Relaxed structures: BaSrSb2O4Cl2

In BaSrSb2O4Cl2, every Ba atom was replaced by Ca or Pb. Each began in the structure of BaSrSb2O4Cl2, and the atoms and the lattice relaxed within its symmetry.

BaSrSb2O4Cl2 (Amm2), relaxed in HSE06 (our DFT code):
{"group": "Amm2", "cell": {"a": 5.479, "b": 5.761, "c": 12.734}, "sites": [["Ba", "2b", 0.5, 0, 0.1284], ["Cl", "2a", 0, 0, 0.2527], ["Cl", "2b", 0.5, 0, 0.7624], ["O", "8f", 0.2484, 0.2197, 0.4958], ["Sb", "2a", 0, 0, 0.5666], ["Sb", "2b", 0.5, 0, 0.4249], ["Sr", "2a", 0, 0, 0.8817]]}

BaSrSb2O4Cl2 (Amm2), relaxed in optB86b-vdW (VASP):
{"group": "Amm2", "cell": {"a": 5.518, "b": 5.739, "c": 12.451}, "sites": [["Ba", "2b", 0.5, 0, 0.1284], ["Cl", "2a", 0, 0, 0.2529], ["Cl", "2b", 0.5, 0, 0.7616], ["O", "8f", 0.248, 0.2242, 0.4962], ["Sb", "2a", 0, 0, 0.5708], ["Sb", "2b", 0.5, 0, 0.4222], ["Sr", "2a", 0, 0, 0.8792]]}

BaSrSb2O4Cl2 (Amm2), relaxed in TM (VASP):
{"group": "Amm2", "cell": {"a": 5.496, "b": 5.738, "c": 12.376}, "sites": [["Ba", "2b", 0.5, 0, 0.13], ["Cl", "2a", 0, 0, 0.2551], ["Cl", "2b", 0.5, 0, 0.7618], ["O", "8f", 0.2479, 0.2229, 0.496], ["Sb", "2a", 0, 0, 0.5698], ["Sb", "2b", 0.5, 0, 0.4228], ["Sr", "2a", 0, 0, 0.8765]]}

BaSrSb2O4Cl2 (Amm2), relaxed in r2SCAN+rVV10 (our DFT code):
{"group": "Amm2", "cell": {"a": 5.484, "b": 5.728, "c": 12.454}, "sites": [["Ba", "2b", 0.5, 0, 0.1295], ["Cl", "2a", 0, 0, 0.2539], ["Cl", "2b", 0.5, 0, 0.7623], ["O", "8f", 0.2479, 0.2218, 0.4959], ["Sb", "2a", 0, 0, 0.5688], ["Sb", "2b", 0.5, 0, 0.4234], ["Sr", "2a", 0, 0, 0.8787]]}

BaSrSb2O4Cl2 (Amm2), relaxed in HISS+SOC (our DFT code):
{"group": "Amm2", "cell": {"a": 5.445, "b": 5.734, "c": 12.612}, "sites": [["Ba", "2b", 0.5, 0, 0.1291], ["Cl", "2a", 0, 0, 0.2535], ["Cl", "2b", 0.5, 0, 0.7619], ["O", "8f", 0.2484, 0.2178, 0.4958], ["Sb", "2a", 0, 0, 0.5669], ["Sb", "2b", 0.5, 0, 0.4247], ["Sr", "2a", 0, 0, 0.8807]]}

BaSrSb2O4Cl2 (Amm2), relaxed in LDA (SIESTA):
{"group": "Amm2", "cell": {"a": 5.496, "b": 5.661, "c": 12.136}, "sites": [["Ba", "2b", 0.5, 0, 0.1284], ["Cl", "2a", 0, 0, 0.2544], ["Cl", "2b", 0.5, 0, 0.7622], ["O", "8f", 0.2477, 0.2289, 0.4959], ["Sb", "2a", 0, 0, 0.5733], ["Sb", "2b", 0.5, 0, 0.4191], ["Sr", "2a", 0, 0, 0.8788]]}

SrCaSb2O4Cl2 (Amm2), relaxed in PBEsol (our DFT code):
{"group": "Amm2", "cell": {"a": 5.402, "b": 5.545, "c": 11.782}, "sites": [["Ca", "2b", 0.5, 0, 0.1081], ["Cl", "2a", 0, 0, 0.2411], ["Cl", "2b", 0.5, 0, 0.755], ["O", "8f", 0.2521, 0.2313, 0.5033], ["Sb", "2a", 0, 0, 0.5828], ["Sb", "2b", 0.5, 0, 0.4221], ["Sr", "2a", 0, 0, 0.8778]]}

SrCaSb2O4Cl2 (Amm2), relaxed in r2SCAN (our DFT code):
{"group": "Amm2", "cell": {"a": 5.417, "b": 5.584, "c": 11.97}, "sites": [["Ca", "2b", 0.5, 0, 0.1081], ["Cl", "2a", 0, 0, 0.2404], ["Cl", "2b", 0.5, 0, 0.7549], ["O", "8f", 0.252, 0.2286, 0.5035], ["Sb", "2a", 0, 0, 0.5807], ["Sb", "2b", 0.5, 0, 0.4247], ["Sr", "2a", 0, 0, 0.8772]]}

SrCaSb2O4Cl2 (Amm2), relaxed in optB86b-vdW (VASP):
{"group": "Amm2", "cell": {"a": 5.433, "b": 5.57, "c": 11.844}, "sites": [["Ca", "2b", 0.5, 0, 0.1085], ["Cl", "2a", 0, 0, 0.2413], ["Cl", "2b", 0.5, 0, 0.7541], ["O", "8f", 0.2524, 0.2315, 0.5035], ["Sb", "2a", 0, 0, 0.5831], ["Sb", "2b", 0.5, 0, 0.4218], ["Sr", "2a", 0, 0, 0.8773]]}

SrCaSb2O4Cl2 (Amm2), relaxed in HISS+SOC (our DFT code):
{"group": "Amm2", "cell": {"a": 5.371, "b": 5.566, "c": 11.941}, "sites": [["Ca", "2b", 0.5, 0, 0.1081], ["Cl", "2a", 0, 0, 0.2404], ["Cl", "2b", 0.5, 0, 0.7555], ["O", "8f", 0.2518, 0.2251, 0.5033], ["Sb", "2a", 0, 0, 0.5801], ["Sb", "2b", 0.5, 0, 0.4253], ["Sr", "2a", 0, 0, 0.8772]]}

SrCaSb2O4Cl2 (Amm2), relaxed in LDA (SIESTA):
{"group": "Amm2", "cell": {"a": 5.407, "b": 5.501, "c": 11.516}, "sites": [["Ca", "2b", 0.5, 0, 0.1091], ["Cl", "2a", 0, 0, 0.2416], ["Cl", "2b", 0.5, 0, 0.7535], ["O", "8f", 0.2526, 0.2358, 0.5033], ["Sb", "2a", 0, 0, 0.5862], ["Sb", "2b", 0.5, 0, 0.4178], ["Sr", "2a", 0, 0, 0.8785]]}

SrPbSb2O4Cl2 (Amm2), relaxed in PBEsol (our DFT code):
{"group": "Amm2", "cell": {"a": 5.439, "b": 5.599, "c": 12.081}, "sites": [["Cl", "2a", 0, 0, 0.2511], ["Cl", "2b", 0.5, 0, 0.7631], ["O", "8f", 0.2501, 0.2284, 0.4994], ["Pb", "2b", 0.5, 0, 0.1152], ["Sb", "2a", 0, 0, 0.578], ["Sb", "2b", 0.5, 0, 0.4189], ["Sr", "2a", 0, 0, 0.8759]]}

SrPbSb2O4Cl2 (Amm2), relaxed in r2SCAN (our DFT code):
{"group": "Amm2", "cell": {"a": 5.452, "b": 5.635, "c": 12.338}, "sites": [["Cl", "2a", 0, 0, 0.252], ["Cl", "2b", 0.5, 0, 0.764], ["O", "8f", 0.2503, 0.2259, 0.4996], ["Pb", "2b", 0.5, 0, 0.1129], ["Sb", "2a", 0, 0, 0.5755], ["Sb", "2b", 0.5, 0, 0.4217], ["Sr", "2a", 0, 0, 0.8753]]}

SrPbSb2O4Cl2 (Amm2), relaxed in optB86b-vdW (VASP):
{"group": "Amm2", "cell": {"a": 5.47, "b": 5.621, "c": 12.152}, "sites": [["Cl", "2a", 0, 0, 0.2513], ["Cl", "2b", 0.5, 0, 0.7624], ["O", "8f", 0.2503, 0.2287, 0.4998], ["Pb", "2b", 0.5, 0, 0.1144], ["Sb", "2a", 0, 0, 0.5787], ["Sb", "2b", 0.5, 0, 0.4188], ["Sr", "2a", 0, 0, 0.8754]]}

SrPbSb2O4Cl2 (Amm2), relaxed in TM (VASP):
{"group": "Amm2", "cell": {"a": 5.453, "b": 5.627, "c": 12.056}, "sites": [["Cl", "2a", 0, 0, 0.2518], ["Cl", "2b", 0.5, 0, 0.7619], ["O", "8f", 0.2502, 0.2271, 0.4997], ["Pb", "2b", 0.5, 0, 0.1172], ["Sb", "2a", 0, 0, 0.5777], ["Sb", "2b", 0.5, 0, 0.4197], ["Sr", "2a", 0, 0, 0.8732]]}

SrPbSb2O4Cl2 (Amm2), relaxed in r2SCAN+rVV10 (our DFT code):
{"group": "Amm2", "cell": {"a": 5.438, "b": 5.609, "c": 12.142}, "sites": [["Cl", "2a", 0, 0, 0.2516], ["Cl", "2b", 0.5, 0, 0.7629], ["O", "8f", 0.2503, 0.2265, 0.4997], ["Pb", "2b", 0.5, 0, 0.1147], ["Sb", "2a", 0, 0, 0.5769], ["Sb", "2b", 0.5, 0, 0.4205], ["Sr", "2a", 0, 0, 0.8745]]}

SrPbSb2O4Cl2 (Amm2), relaxed in HISS+SOC (our DFT code):
{"group": "Amm2", "cell": {"a": 5.401, "b": 5.599, "c": 12.312}, "sites": [["Cl", "2a", 0, 0, 0.2527], ["Cl", "2b", 0.5, 0, 0.7639], ["O", "8f", 0.2509, 0.2235, 0.4999], ["Pb", "2b", 0.5, 0, 0.1119], ["Sb", "2a", 0, 0, 0.575], ["Sb", "2b", 0.5, 0, 0.422], ["Sr", "2a", 0, 0, 0.8749]]}

SrPbSb2O4Cl2 (Amm2), relaxed in LDA (SIESTA):
{"group": "Amm2", "cell": {"a": 5.447, "b": 5.562, "c": 11.841}, "sites": [["Cl", "2a", 0, 0, 0.2518], ["Cl", "2b", 0.5, 0, 0.7621], ["O", "8f", 0.2499, 0.2326, 0.4992], ["Pb", "2b", 0.5, 0, 0.117], ["Sb", "2a", 0, 0, 0.5813], ["Sb", "2b", 0.5, 0, 0.415], ["Sr", "2a", 0, 0, 0.8763]]}
